Relaxed structures from a DFT study of Au on S's site in free-standing monolayer 2H-WS2

They can include metastable forms and reference structures, such as a clean host or a free molecule. Learned potentials proposed many of the starting structures, and made any amorphous part.

A slab (AuS71W36, charge +2, net moment 1 μB), relaxed in r2SCAN+rVV10:
108
Lattice="19.0199 0 0 -9.5099 16.4717 0 0 0 19" pbc="T T F"
S 3.165 1.846 7.717
S 6.337 1.835 7.738
S 9.51 1.834 7.739
S 12.684 1.835 7.738
S 15.856 1.846 7.718
S -1.597 4.563 7.719
S 1.596 4.563 7.718
S 4.756 4.576 7.74
S 7.925 4.577 7.741
S 11.095 4.576 7.741
S 14.264 4.576 7.741
S -3.173 7.315 7.738
S 0 7.309 7.737
S 3.173 7.315 7.738
S 6.342 7.319 7.741
S 9.509 7.32 7.743
S 12.678 7.319 7.741
S -4.759 10.063 7.739
S -1.587 10.061 7.735
S 1.588 10.061 7.735
S 4.758 10.063 7.739
S 7.926 10.065 7.741
S 11.093 10.064 7.741
S -6.347 12.811 7.737
S -3.174 12.811 7.735
S 0 12.811 7.735
S 3.175 12.812 7.735
S 6.347 12.811 7.737
S 9.51 12.809 7.74
S -7.942 15.552 7.718
S -4.764 15.561 7.736
S -1.587 15.56 7.735
S 1.589 15.56 7.735
S 4.765 15.562 7.737
S 7.942 15.553 7.718
S 0 1.83 7.753
W 3.147 0.013 9.287
W 6.335 0.003 9.295
W 9.511 0.001 9.296
W 12.685 0.005 9.296
W 15.874 0.013 9.288
W 1.594 2.75 9.275
W 4.752 2.747 9.301
W 7.923 2.747 9.301
W 11.096 2.746 9.301
W 14.269 2.747 9.302
W 17.426 2.75 9.277
W 0 5.463 9.288
W 3.169 5.486 9.301
W 6.34 5.49 9.303
W 9.511 5.49 9.303
W 12.678 5.491 9.303
W 15.849 5.486 9.302
W -1.587 8.23 9.296
W 1.586 8.228 9.296
W 4.757 8.232 9.301
W 7.925 8.236 9.303
W 11.094 8.234 9.303
W 14.265 8.232 9.301
W -3.173 10.978 9.296
W 0.001 10.977 9.294
W 3.172 10.981 9.297
W 6.342 10.98 9.301
W 9.511 10.979 9.303
W 12.677 10.982 9.301
W -4.761 13.727 9.295
W -1.588 13.729 9.294
W 1.587 13.727 9.294
W 4.763 13.728 9.296
W 7.929 13.729 9.301
W 11.091 13.727 9.301
W 9.511 16.462 9.275
S -4.769 15.564 10.85
S 3.149 1.828 10.852
S 6.337 1.829 10.86
S 9.51 1.829 10.859
S 12.683 1.829 10.861
S 15.871 1.828 10.853
S -1.573 4.558 10.853
S 1.573 4.557 10.853
S 4.756 4.576 10.864
S 7.925 4.574 10.864
S 11.095 4.574 10.864
S 14.263 4.576 10.865
S -3.168 7.318 10.861
S 0 7.304 10.851
S 3.168 7.318 10.86
S 6.34 7.32 10.864
S 9.51 7.32 10.864
S 12.68 7.321 10.864
S -4.755 10.066 10.86
S -1.584 10.062 10.855
S 1.585 10.062 10.855
S 4.755 10.066 10.86
S 7.925 10.066 10.864
S 11.095 10.066 10.864
S -6.341 12.814 10.861
S -3.173 12.813 10.855
S 0 12.811 10.852
S 3.173 12.814 10.855
S 6.342 12.814 10.86
S 9.51 12.809 10.864
S -7.933 15.575 10.852
S -1.588 15.558 10.855
S 1.589 15.557 10.855
S 4.77 15.564 10.85
S 7.935 15.575 10.852
Au 0.003 1.83 11.283

A slab (AuS71W36, charge +1), relaxed in r2SCAN+rVV10:
108
Lattice="19.0199 0 0 -9.5099 16.4717 0 0 0 19" pbc="T T F"
S 3.168 1.846 7.72
S 6.339 1.835 7.74
S 9.511 1.833 7.741
S 12.682 1.835 7.74
S 15.854 1.846 7.721
S -1.597 4.565 7.721
S 1.597 4.565 7.721
S 4.758 4.577 7.742
S 7.926 4.577 7.742
S 11.095 4.577 7.742
S 14.263 4.577 7.743
S -3.173 7.317 7.74
S 0.001 7.312 7.74
S 3.174 7.317 7.74
S 6.342 7.32 7.742
S 9.51 7.32 7.744
S 12.678 7.32 7.743
S -4.757 10.064 7.741
S -1.586 10.063 7.737
S 1.587 10.063 7.737
S 4.758 10.064 7.741
S 7.927 10.064 7.742
S 11.094 10.064 7.743
S -6.344 12.81 7.74
S -3.173 12.811 7.737
S 0.001 12.811 7.736
S 3.174 12.811 7.737
S 6.346 12.81 7.74
S 9.511 12.808 7.743
S -7.94 15.551 7.721
S -4.762 15.56 7.74
S -1.586 15.559 7.737
S 1.588 15.559 7.737
S 4.764 15.561 7.74
S 7.941 15.551 7.721
S 0.001 1.83 7.757
W 3.148 0.013 9.292
W 6.337 0.003 9.3
W 9.51 0.001 9.301
W 12.684 0.003 9.3
W 15.873 0.013 9.292
W 4.753 2.747 9.305
W 7.924 2.746 9.305
W 11.097 2.746 9.305
W 14.268 2.747 9.305
W 1.596 2.752 9.278
W 17.425 2.752 9.279
W 0 5.465 9.292
W 3.171 5.487 9.305
W 6.342 5.491 9.307
W 9.51 5.49 9.307
W 12.678 5.491 9.307
W 15.849 5.488 9.305
W -4.755 8.234 9.305
W -1.586 8.231 9.3
W 1.587 8.231 9.3
W 4.756 8.234 9.305
W 7.926 8.235 9.307
W 11.095 8.235 9.307
W -6.341 10.981 9.305
W -3.17 10.98 9.301
W 0.001 10.978 9.298
W 3.172 10.98 9.301
W 6.343 10.981 9.305
W 9.51 10.978 9.307
W -7.927 13.727 9.305
W -4.76 13.727 9.3
W -1.587 13.727 9.298
W 1.588 13.727 9.298
W 4.761 13.727 9.3
W 7.929 13.727 9.305
W 9.511 16.459 9.278
S 3.152 1.828 10.856
S 6.338 1.829 10.866
S 9.51 1.829 10.866
S 12.682 1.829 10.866
S 15.87 1.828 10.857
S -1.574 4.56 10.857
S 1.574 4.559 10.857
S 4.758 4.577 10.869
S 7.926 4.574 10.87
S 11.095 4.574 10.87
S 14.263 4.577 10.869
S -3.168 7.32 10.867
S 0 7.307 10.856
S 3.169 7.319 10.866
S 6.34 7.321 10.87
S 9.51 7.32 10.87
S 12.68 7.321 10.87
S -4.754 10.066 10.866
S -1.584 10.063 10.862
S 1.585 10.063 10.862
S 4.755 10.066 10.866
S 7.925 10.065 10.87
S 11.096 10.065 10.87
S -6.34 12.813 10.867
S -3.171 12.813 10.862
S 0.001 12.811 10.86
S 3.172 12.813 10.862
S 6.341 12.813 10.866
S 9.511 12.808 10.869
S -7.932 15.574 10.857
S -4.767 15.564 10.856
S -1.587 15.557 10.862
S 1.588 15.557 10.862
S 4.768 15.563 10.856
S 7.934 15.574 10.857
Au 0.003 1.83 11.28

A slab (AuS71W36, net moment 1 μB), relaxed in r2SCAN+rVV10:
108
Lattice="19.0199 0 0 -9.5099 16.4717 0 0 0 19" pbc="T T F"
S 3.2 1.829 7.72
S 6.353 1.829 7.75
S 15.837 1.834 7.738
S 1.597 4.592 7.727
S 4.767 4.582 7.749
S 0.006 1.838 7.79
S 9.514 1.829 7.757
S 12.676 1.83 7.758
S -1.592 4.559 7.754
S 7.934 4.579 7.756
S 11.098 4.578 7.763
S 14.264 4.576 7.767
S -3.172 7.314 7.769
S -0.002 7.31 7.764
S 3.176 7.328 7.753
S 6.347 7.328 7.759
S 9.516 7.326 7.767
S 12.681 7.323 7.771
S -4.758 10.065 7.773
S -1.589 10.06 7.766
S 1.583 10.063 7.76
S 4.759 10.069 7.762
S 7.93 10.072 7.768
S 11.096 10.071 7.774
S -6.348 12.816 7.772
S -3.175 12.808 7.766
S -0.003 12.806 7.761
S 3.169 12.808 7.759
S 6.344 12.812 7.765
S 9.511 12.817 7.775
S -7.945 15.564 7.76
S -4.76 15.555 7.761
S -1.585 15.552 7.757
S 1.582 15.553 7.756
S 4.753 15.553 7.757
S 7.933 15.554 7.75
W 3.162 0.019 9.314
W 6.342 0.002 9.317
W 12.675 -0.002 9.319
W 15.851 0.006 9.317
W 18.989 0.002 9.319
W 4.768 2.745 9.306
W 7.93 2.746 9.318
W 11.095 2.744 9.323
W 14.26 2.738 9.324
W 17.392 2.714 9.305
W 1.65 2.762 9.265
W 0.007 5.466 9.315
W 3.177 5.495 9.307
W 6.348 5.494 9.316
W 9.513 5.492 9.325
W 12.68 5.49 9.33
W 15.851 5.482 9.328
W -4.753 8.233 9.334
W -1.585 8.229 9.328
W 1.587 8.231 9.32
W 4.758 8.237 9.321
W 7.928 8.239 9.328
W 11.097 8.238 9.334
W -6.341 10.986 9.337
W -3.17 10.979 9.331
W -0.001 10.976 9.325
W 3.169 10.979 9.323
W 6.341 10.984 9.328
W 9.51 10.985 9.336
W -7.929 13.737 9.337
W -4.757 13.729 9.328
W -1.587 13.725 9.323
W 1.583 13.724 9.32
W 4.753 13.724 9.322
W 7.921 13.732 9.333
W -0.001 16.469 9.319
S 3.17 1.839 10.875
S 6.343 1.832 10.879
S 9.509 1.827 10.882
S 12.675 1.825 10.885
S 15.844 1.812 10.894
S -1.574 4.539 10.875
S 1.594 4.553 10.867
S 4.762 4.577 10.871
S 7.927 4.575 10.883
S 11.094 4.572 10.889
S 14.263 4.57 10.89
S -3.165 7.312 10.894
S 0.005 7.302 10.879
S 3.172 7.316 10.881
S 6.341 7.32 10.885
S 9.51 7.32 10.892
S 12.681 7.318 10.896
S -4.754 10.066 10.896
S -1.583 10.061 10.891
S 1.585 10.06 10.885
S 4.753 10.065 10.886
S 7.923 10.067 10.894
S 11.095 10.068 10.899
S -6.341 12.821 10.897
S -3.17 12.813 10.89
S -0.001 12.809 10.885
S 3.167 12.81 10.884
S 6.335 12.814 10.891
S 9.507 12.817 10.898
S -7.937 15.592 10.881
S -4.761 15.567 10.878
S -1.587 15.557 10.883
S 1.583 15.554 10.882
S 4.752 15.556 10.879
S 7.911 15.575 10.894
Au 0.01 1.849 11.28

A slab (AuS71W36, charge +1), relaxed in HSE06:
108
Lattice="18.9535 0 0 -9.4768 16.4142 0 0 0 19" pbc="T T F"
S 0 1.824 7.731
S 3.153 1.842 7.702
S 6.315 1.829 7.717
S 9.477 1.827 7.718
S 12.639 1.829 7.717
S 15.802 1.841 7.702
S -1.592 4.546 7.702
S 1.591 4.545 7.702
S 4.739 4.56 7.721
S 7.897 4.561 7.719
S 11.056 4.561 7.719
S 14.214 4.56 7.72
S -3.162 7.291 7.717
S 0 7.286 7.716
S 3.162 7.291 7.717
S 6.319 7.295 7.719
S 9.477 7.295 7.72
S 12.634 7.295 7.719
S -4.741 10.029 7.717
S -1.581 10.028 7.714
S 1.581 10.028 7.714
S 4.741 10.029 7.717
S 7.899 10.03 7.719
S 11.055 10.03 7.719
S -6.323 12.766 7.717
S -3.162 12.767 7.714
S 0 12.767 7.713
S 3.163 12.767 7.714
S 6.324 12.766 7.717
S 9.477 12.765 7.72
S -7.916 15.499 7.702
S -4.747 15.507 7.717
S -1.582 15.505 7.714
S 1.581 15.505 7.714
S 4.747 15.507 7.717
S 7.917 15.499 7.702
W 3.137 0.013 9.266
W 6.314 0.004 9.273
W 9.477 0.001 9.273
W 12.639 0.003 9.272
W 15.817 0.013 9.266
W 1.584 2.739 9.256
W 4.735 2.738 9.279
W 7.896 2.737 9.277
W 11.058 2.737 9.277
W 14.218 2.738 9.279
W 17.37 2.739 9.256
W 0 5.446 9.266
W 3.159 5.468 9.279
W 6.319 5.472 9.279
W 9.477 5.471 9.278
W 12.634 5.472 9.279
W 15.794 5.468 9.279
W -4.739 8.205 9.277
W -1.581 8.203 9.272
W 1.581 8.203 9.272
W 4.739 8.205 9.277
W 7.898 8.207 9.278
W 11.056 8.207 9.278
W -6.32 10.943 9.277
W -3.16 10.942 9.273
W 0 10.941 9.27
W 3.16 10.942 9.273
W 6.32 10.943 9.277
W 9.477 10.941 9.279
W -4.743 13.679 9.273
W -1.581 13.68 9.27
W 1.582 13.68 9.27
W 4.744 13.679 9.273
W 7.901 13.68 9.279
W 11.053 13.68 9.279
W 9.477 16.41 9.256
S 3.141 1.821 10.827
S 6.317 1.823 10.835
S 9.477 1.823 10.833
S 12.637 1.822 10.834
S 15.813 1.821 10.827
S -1.568 4.546 10.827
S 1.567 4.546 10.827
S 4.742 4.562 10.838
S 7.898 4.559 10.837
S 11.055 4.559 10.837
S 14.212 4.561 10.838
S -3.157 7.295 10.835
S 0 7.283 10.824
S 3.157 7.295 10.834
S 6.318 7.296 10.837
S 9.477 7.295 10.837
S 12.635 7.296 10.837
S -4.738 10.031 10.833
S -1.578 10.029 10.829
S 1.579 10.029 10.829
S 4.738 10.031 10.833
S 7.897 10.03 10.837
S 11.057 10.03 10.837
S -6.317 12.768 10.834
S -3.16 12.768 10.829
S 0 12.767 10.827
S 3.16 12.769 10.829
S 6.318 12.768 10.835
S 9.477 12.762 10.838
S -7.903 15.519 10.827
S -4.75 15.509 10.824
S -1.582 15.502 10.829
S 1.582 15.503 10.829
S 4.75 15.509 10.824
S 7.904 15.519 10.828
Au 0.001 1.825 11.298

A slab (AuS71W36, net moment 1 μB), relaxed in HSE06:
108
Lattice="18.9535 0 0 -9.4768 16.4142 0 0 0 19" pbc="T T F"
S 3.19 1.822 7.702
S 6.331 1.822 7.732
S 9.48 1.823 7.739
S 12.631 1.824 7.74
S 15.781 1.83 7.722
S -1.587 4.544 7.739
S 1.589 4.575 7.712
S 4.75 4.566 7.732
S 7.905 4.563 7.739
S 11.059 4.562 7.745
S 14.214 4.561 7.749
S -0.003 7.284 7.748
S 3.164 7.301 7.737
S 6.324 7.302 7.742
S 9.481 7.301 7.748
S -1.583 10.025 7.749
S 1.578 10.027 7.744
S 4.741 10.034 7.745
S -3.163 12.763 7.747
S -0.003 12.761 7.744
S 3.158 12.763 7.742
S 6.322 12.769 7.748
S -7.921 15.511 7.744
S -4.743 15.501 7.742
S -1.58 15.498 7.739
S 1.577 15.498 7.739
S 4.736 15.5 7.739
S 7.909 15.503 7.736
S 0.003 1.833 7.765
S -3.161 7.289 7.751
S 12.636 7.298 7.752
S -4.742 10.031 7.754
S 7.901 10.037 7.75
S 11.056 10.036 7.754
S -6.327 12.772 7.753
S 9.477 12.773 7.757
W 1.641 2.744 9.242
W 3.151 0.017 9.291
W 6.32 0.002 9.294
W 12.631 -0.001 9.297
W 15.795 0.007 9.294
W 18.927 0.013 9.299
W 4.751 2.735 9.284
W 7.902 2.736 9.296
W 11.056 2.735 9.3
W 14.209 2.73 9.301
W 17.334 2.703 9.283
W 0.005 5.446 9.294
W 3.166 5.474 9.286
W 6.325 5.475 9.295
W 9.479 5.473 9.302
W 12.634 5.471 9.306
W 15.794 5.463 9.306
W -4.737 8.205 9.311
W -1.58 8.2 9.306
W 1.581 8.202 9.3
W 4.741 8.208 9.3
W 7.9 8.211 9.305
W 11.058 8.21 9.31
W -6.32 10.948 9.312
W -3.159 10.941 9.308
W -0.001 10.938 9.303
W 3.158 10.941 9.302
W 6.319 10.946 9.306
W 9.476 10.948 9.312
W -7.902 13.69 9.313
W -4.741 13.681 9.305
W -1.581 13.677 9.301
W 1.578 13.676 9.299
W 4.736 13.677 9.3
W 7.895 13.686 9.311
W -0.001 16.412 9.297
S 3.162 1.83 10.847
S -1.571 4.524 10.849
S 1.589 4.533 10.839
S 4.745 4.56 10.845
S 6.321 1.825 10.851
S 9.476 1.822 10.856
S 12.63 1.819 10.858
S 15.786 1.807 10.866
S 7.899 4.559 10.856
S 11.055 4.557 10.861
S 14.212 4.555 10.862
S -3.155 7.287 10.866
S 0.004 7.276 10.853
S 3.161 7.289 10.855
S 6.319 7.295 10.858
S 9.477 7.296 10.864
S 12.636 7.294 10.867
S -4.738 10.031 10.868
S -1.578 10.026 10.864
S 1.579 10.025 10.859
S 4.737 10.03 10.86
S 7.895 10.033 10.866
S 11.056 10.034 10.87
S -6.319 12.776 10.868
S -3.16 12.769 10.862
S -0.001 12.765 10.858
S 3.156 12.766 10.858
S 6.313 12.77 10.864
S 9.474 12.773 10.871
S -7.907 15.538 10.855
S -4.744 15.513 10.85
S -1.581 15.503 10.855
S 1.577 15.5 10.855
S 4.736 15.503 10.852
S 7.883 15.523 10.864
Au 0.008 1.842 11.298

A slab (AuS71W36, charge -1, net moment 2 μB), relaxed in r2SCAN+rVV10:
108
Lattice="19.0199 0 0 -9.5099 16.4717 0 0 0 19" pbc="T T F"
S 3.186 1.827 7.747
S 15.834 1.827 7.746
S -1.59 4.591 7.746
S 1.591 4.59 7.747
S -7.914 15.544 7.747
S 7.915 15.543 7.747
S 0.001 1.83 7.817
S 6.345 1.828 7.765
S 9.51 1.829 7.768
S 12.675 1.828 7.764
S 4.757 4.576 7.767
S 7.926 4.575 7.768
S 11.094 4.575 7.768
S 14.263 4.577 7.767
S -3.171 7.326 7.764
S 0 7.32 7.768
S 3.171 7.325 7.764
S 6.34 7.322 7.768
S 9.51 7.321 7.769
S 12.68 7.322 7.768
S -4.754 10.067 7.768
S -1.584 10.068 7.766
S 1.584 10.068 7.766
S 4.754 10.066 7.768
S 7.924 10.065 7.768
S 11.096 10.065 7.768
S -6.336 12.808 7.764
S -3.168 12.811 7.766
S 0 12.811 7.767
S 3.168 12.811 7.766
S 6.336 12.808 7.764
S 9.51 12.809 7.767
S -4.756 15.557 7.769
S -1.583 15.555 7.766
S 1.584 15.555 7.766
S 4.756 15.557 7.768
W 3.163 0.004 9.326
W 6.344 -0.002 9.328
W 12.677 -0.002 9.328
W 15.857 0.004 9.325
W 4.76 2.739 9.324
W 7.926 2.744 9.33
W 11.094 2.744 9.33
W 14.261 2.739 9.323
W 1.633 2.772 9.301
W 17.387 2.772 9.299
W -3.167 5.497 9.323
W 0 5.482 9.325
W 3.167 5.497 9.324
W 6.341 5.491 9.329
W 9.51 5.49 9.33
W 12.679 5.491 9.328
W -4.754 8.237 9.329
W -1.585 8.239 9.327
W 1.586 8.239 9.328
W 4.754 8.237 9.33
W 7.925 8.236 9.331
W 11.096 8.236 9.33
W -6.338 10.981 9.33
W -3.168 10.982 9.329
W 0 10.982 9.329
W 3.168 10.982 9.329
W 6.338 10.981 9.33
W 9.51 10.98 9.328
W -7.917 13.725 9.324
W -4.752 13.724 9.328
W -1.584 13.726 9.329
W 1.585 13.726 9.329
W 4.752 13.724 9.328
W 7.918 13.725 9.324
W 9.509 16.416 9.3
W 0 16.469 9.329
S 3.163 1.83 10.892
S 6.34 1.827 10.891
S 9.51 1.828 10.892
S 12.68 1.828 10.891
S 15.857 1.831 10.891
S -1.582 4.569 10.89
S 1.582 4.569 10.891
S 4.753 4.574 10.884
S 7.924 4.575 10.892
S 11.096 4.575 10.891
S 14.267 4.574 10.883
S -3.168 7.322 10.891
S 0 7.317 10.884
S 3.168 7.322 10.891
S 6.339 7.32 10.892
S 9.51 7.321 10.892
S 12.681 7.32 10.891
S -4.753 10.067 10.892
S -1.584 10.066 10.892
S 1.584 10.066 10.892
S 4.753 10.067 10.892
S 7.925 10.067 10.892
S 11.095 10.067 10.892
S -6.338 12.812 10.891
S -3.169 12.812 10.892
S 0 12.811 10.891
S 3.169 12.812 10.892
S 6.338 12.812 10.891
S 9.51 12.813 10.884
S -7.929 15.562 10.891
S -4.757 15.558 10.884
S -1.585 15.555 10.892
S 1.585 15.555 10.892
S 4.758 15.558 10.884
S 7.929 15.562 10.891
Au 0.001 1.831 11.254

A slab (AuS71W36, charge -1), relaxed in r2SCAN+rVV10:
108
Lattice="19.0199 0 0 -9.5099 16.4717 0 0 0 19" pbc="T T F"
S 3.214 1.836 7.73
S 15.821 1.819 7.733
S 1.612 4.603 7.734
S 4.78 4.589 7.749
S 4.73 15.541 7.748
S 7.909 15.545 7.742
S 0.017 1.843 7.801
S 6.36 1.83 7.752
S 9.515 1.829 7.761
S 12.673 1.826 7.762
S -1.576 4.54 7.77
S 7.942 4.581 7.761
S 11.105 4.577 7.769
S 14.273 4.57 7.775
S -3.166 7.305 7.774
S 0 7.307 7.766
S 3.181 7.335 7.754
S 6.354 7.334 7.763
S 9.522 7.329 7.773
S 12.687 7.32 7.778
S -4.758 10.065 7.779
S -1.591 10.057 7.771
S 1.58 10.062 7.762
S 4.758 10.071 7.764
S 7.932 10.077 7.772
S 11.097 10.075 7.78
S -6.351 12.824 7.776
S -3.179 12.808 7.771
S -0.01 12.803 7.763
S 3.159 12.802 7.759
S 6.337 12.811 7.766
S 9.51 12.826 7.78
S 1.572 15.548 7.757
S -7.952 15.585 7.774
S -4.763 15.56 7.763
S -1.589 15.551 7.76
W 3.175 0.038 9.32
W 6.342 0.001 9.32
W 18.92 0.009 9.322
W 4.781 2.75 9.305
W 7.934 2.747 9.322
W 11.095 2.742 9.328
W 14.26 2.725 9.33
W 17.374 2.652 9.311
W 1.671 2.783 9.269
W -3.159 5.472 9.333
W 0.033 5.47 9.321
W 3.188 5.506 9.306
W 6.357 5.5 9.318
W 9.52 5.493 9.33
W 12.687 5.485 9.336
W -4.747 8.23 9.34
W -1.58 8.225 9.333
W 1.587 8.233 9.322
W 4.761 8.242 9.324
W 7.933 8.245 9.332
W 11.102 8.241 9.339
W -6.34 10.992 9.341
W -3.171 10.979 9.335
W -0.004 10.975 9.328
W 3.165 10.978 9.325
W 6.339 10.985 9.331
W 9.509 10.993 9.339
W -7.933 13.748 9.337
W -4.759 13.734 9.332
W -1.591 13.724 9.327
W 1.576 13.72 9.322
W 4.741 13.719 9.322
W 7.909 13.737 9.335
W -0.005 16.467 9.323
W 3.155 16.462 9.32
W 6.31 16.459 9.315
S 6.348 1.832 10.883
S 9.51 1.826 10.887
S 12.673 1.817 10.889
S 15.832 1.781 10.913
S 3.183 1.856 10.882
S -1.561 4.509 10.864
S 1.615 4.562 10.879
S 4.77 4.582 10.87
S 7.933 4.577 10.886
S 11.1 4.571 10.894
S 14.274 4.561 10.893
S -3.157 7.304 10.898
S 0.008 7.301 10.884
S 3.176 7.322 10.884
S 6.346 7.325 10.887
S 9.515 7.324 10.895
S 12.686 7.317 10.899
S -4.754 10.066 10.9
S -1.584 10.058 10.894
S 1.583 10.059 10.888
S 4.752 10.068 10.889
S 7.924 10.074 10.897
S 11.096 10.074 10.901
S -6.345 12.831 10.899
S -3.174 12.814 10.894
S -0.006 12.807 10.888
S 3.159 12.805 10.886
S 6.327 12.815 10.892
S 9.504 12.829 10.898
S 1.575 15.549 10.885
S 4.732 15.544 10.882
S -7.962 15.614 10.869
S -4.763 15.571 10.884
S -1.59 15.556 10.886
S 7.875 15.576 10.913
Au 0.046 1.864 11.27

A slab (AuS71W36, charge -1, net moment 2 μB), relaxed in HSE06:
108
Lattice="18.9535 0 0 -9.4768 16.4142 0 0 0 19" pbc="T T F"
S 3.175 1.821 7.726
S 6.323 1.821 7.742
S 9.477 1.822 7.746
S 12.631 1.821 7.742
S 15.779 1.82 7.725
S -1.584 4.575 7.725
S 1.585 4.575 7.726
S 4.741 4.561 7.744
S 7.898 4.559 7.745
S 11.055 4.558 7.745
S 14.213 4.56 7.744
S -3.159 7.301 7.742
S 0 7.294 7.747
S 3.16 7.301 7.742
S 6.318 7.296 7.745
S 9.477 7.295 7.746
S 12.636 7.296 7.745
S -4.737 10.031 7.746
S -1.579 10.033 7.744
S 1.579 10.033 7.745
S 4.737 10.032 7.746
S 7.896 10.03 7.745
S 11.057 10.03 7.745
S -6.313 12.763 7.742
S -3.157 12.766 7.744
S 0 12.766 7.746
S 3.157 12.766 7.744
S 6.314 12.763 7.742
S 9.477 12.764 7.744
S -7.886 15.49 7.726
S -4.74 15.503 7.747
S -1.578 15.5 7.744
S 1.578 15.5 7.744
S 4.74 15.502 7.747
S 7.886 15.49 7.725
S 0.001 1.824 7.787
W 3.152 0.004 9.299
W 6.321 -0.001 9.301
W 12.633 -0.002 9.301
W 15.802 0.004 9.298
W 4.744 2.731 9.297
W 7.898 2.734 9.303
W 11.056 2.734 9.302
W 14.21 2.73 9.296
W 1.623 2.761 9.274
W 17.332 2.76 9.272
W -3.157 5.478 9.296
W 0 5.463 9.299
W 3.157 5.478 9.297
W 6.319 5.472 9.301
W 9.477 5.47 9.303
W 12.634 5.472 9.301
W -4.737 8.208 9.302
W -1.58 8.21 9.301
W 1.58 8.211 9.302
W 4.738 8.208 9.303
W 7.897 8.207 9.303
W 11.057 8.207 9.303
W -6.316 10.943 9.303
W -3.157 10.944 9.303
W 0 10.943 9.303
W 3.157 10.944 9.303
W 6.317 10.943 9.303
W 9.477 10.941 9.301
W -7.89 13.676 9.296
W -4.736 13.676 9.301
W -1.579 13.678 9.303
W 1.579 13.678 9.303
W 4.736 13.676 9.301
W 7.891 13.676 9.296
W 0 16.412 9.303
W 9.476 16.365 9.273
S 3.153 1.826 10.859
S 6.318 1.822 10.86
S 9.477 1.822 10.86
S 12.636 1.822 10.859
S 15.802 1.825 10.859
S -1.578 4.553 10.859
S 1.578 4.554 10.86
S 4.737 4.559 10.853
S 7.897 4.559 10.86
S 11.057 4.559 10.859
S 14.216 4.559 10.852
S -3.157 7.296 10.859
S 0 7.292 10.854
S 3.157 7.296 10.86
S 6.317 7.295 10.86
S 9.477 7.295 10.86
S 12.637 7.295 10.859
S -4.737 10.031 10.86
S -1.579 10.031 10.861
S 1.579 10.031 10.861
S 4.737 10.032 10.861
S 7.897 10.032 10.86
S 11.056 10.031 10.859
S -6.316 12.767 10.86
S -3.158 12.767 10.861
S 0 12.766 10.861
S 3.158 12.767 10.861
S 6.317 12.768 10.86
S 9.477 12.768 10.853
S -7.902 15.507 10.858
S -4.742 15.504 10.854
S -1.58 15.501 10.861
S 1.58 15.501 10.861
S 4.742 15.504 10.854
S 7.902 15.507 10.859
Au 0.002 1.824 11.275

A slab (AuS71W36, charge -1), relaxed in HSE06:
108
Lattice="18.9535 0 0 -9.4768 16.4142 0 0 0 19" pbc="T T F"
S 3.203 1.829 7.708
S 6.338 1.824 7.731
S 9.483 1.823 7.741
S 12.631 1.821 7.744
S 15.769 1.815 7.719
S 1.605 4.589 7.712
S 4.764 4.574 7.727
S 7.916 4.565 7.741
S -0.001 7.28 7.746
S 3.169 7.31 7.732
S 6.332 7.309 7.742
S 1.573 10.027 7.742
S 4.742 10.037 7.744
S -0.011 12.758 7.743
S 3.148 12.758 7.738
S 6.316 12.767 7.747
S -4.748 15.506 7.744
S -1.584 15.496 7.74
S 1.567 15.495 7.737
S 4.713 15.487 7.728
S 7.883 15.491 7.725
S 0.015 1.835 7.772
S -1.571 4.518 7.757
S 11.067 4.561 7.751
S 14.224 4.554 7.758
S -3.155 7.279 7.757
S 9.489 7.304 7.754
S 12.643 7.295 7.761
S -4.742 10.029 7.761
S -1.586 10.022 7.752
S 7.905 10.042 7.753
S 11.059 10.04 7.762
S -6.33 12.78 7.758
S -3.169 12.763 7.752
S 9.477 12.781 7.762
S -7.93 15.533 7.759
W 1.659 2.771 9.24
W 3.162 0.038 9.295
W 6.319 0.002 9.295
W 18.848 0.019 9.302
W 17.322 2.634 9.293
W 4.764 2.742 9.278
W 7.907 2.737 9.297
W 11.057 2.733 9.304
W 14.211 2.717 9.308
W 0.032 5.45 9.296
W -3.148 5.453 9.311
W 3.178 5.487 9.279
W 6.335 5.481 9.293
W 9.487 5.475 9.306
W 12.643 5.466 9.314
W -4.73 8.201 9.318
W -1.575 8.196 9.309
W 1.582 8.204 9.297
W 4.745 8.213 9.298
W 7.905 8.216 9.307
W 11.063 8.212 9.316
W -3.16 10.941 9.313
W -0.004 10.937 9.304
W 3.153 10.939 9.299
W 6.316 10.947 9.307
W -6.319 10.953 9.319
W 9.476 10.954 9.317
W -7.906 13.7 9.314
W -4.744 13.687 9.309
W -1.585 13.676 9.303
W 1.57 13.672 9.297
W 4.724 13.671 9.297
W 7.882 13.689 9.313
W -0.005 16.41 9.298
W 3.144 16.405 9.295
W 6.286 16.4 9.29
S -1.554 4.492 10.837
S 1.612 4.546 10.847
S 4.754 4.567 10.839
S -7.935 15.562 10.84
S 6.324 1.827 10.852
S 9.476 1.819 10.858
S 12.628 1.81 10.861
S 15.775 1.771 10.885
S 3.172 1.853 10.851
S 14.224 4.546 10.868
S 7.904 4.561 10.856
S 11.06 4.555 10.866
S -3.146 7.278 10.871
S 0.01 7.275 10.855
S 3.165 7.295 10.853
S 6.323 7.299 10.857
S 9.481 7.298 10.867
S 12.642 7.292 10.873
S -4.737 10.031 10.873
S -1.578 10.023 10.866
S 1.577 10.023 10.858
S 4.735 10.032 10.859
S 7.896 10.038 10.868
S 11.057 10.039 10.874
S -6.324 12.787 10.872
S -3.163 12.77 10.866
S -0.006 12.762 10.859
S 3.148 12.761 10.856
S 6.304 12.77 10.863
S 9.471 12.784 10.871
S -4.747 15.52 10.854
S -1.586 15.503 10.857
S 1.569 15.495 10.855
S 4.714 15.49 10.853
S 7.843 15.521 10.885
Au 0.045 1.856 11.292
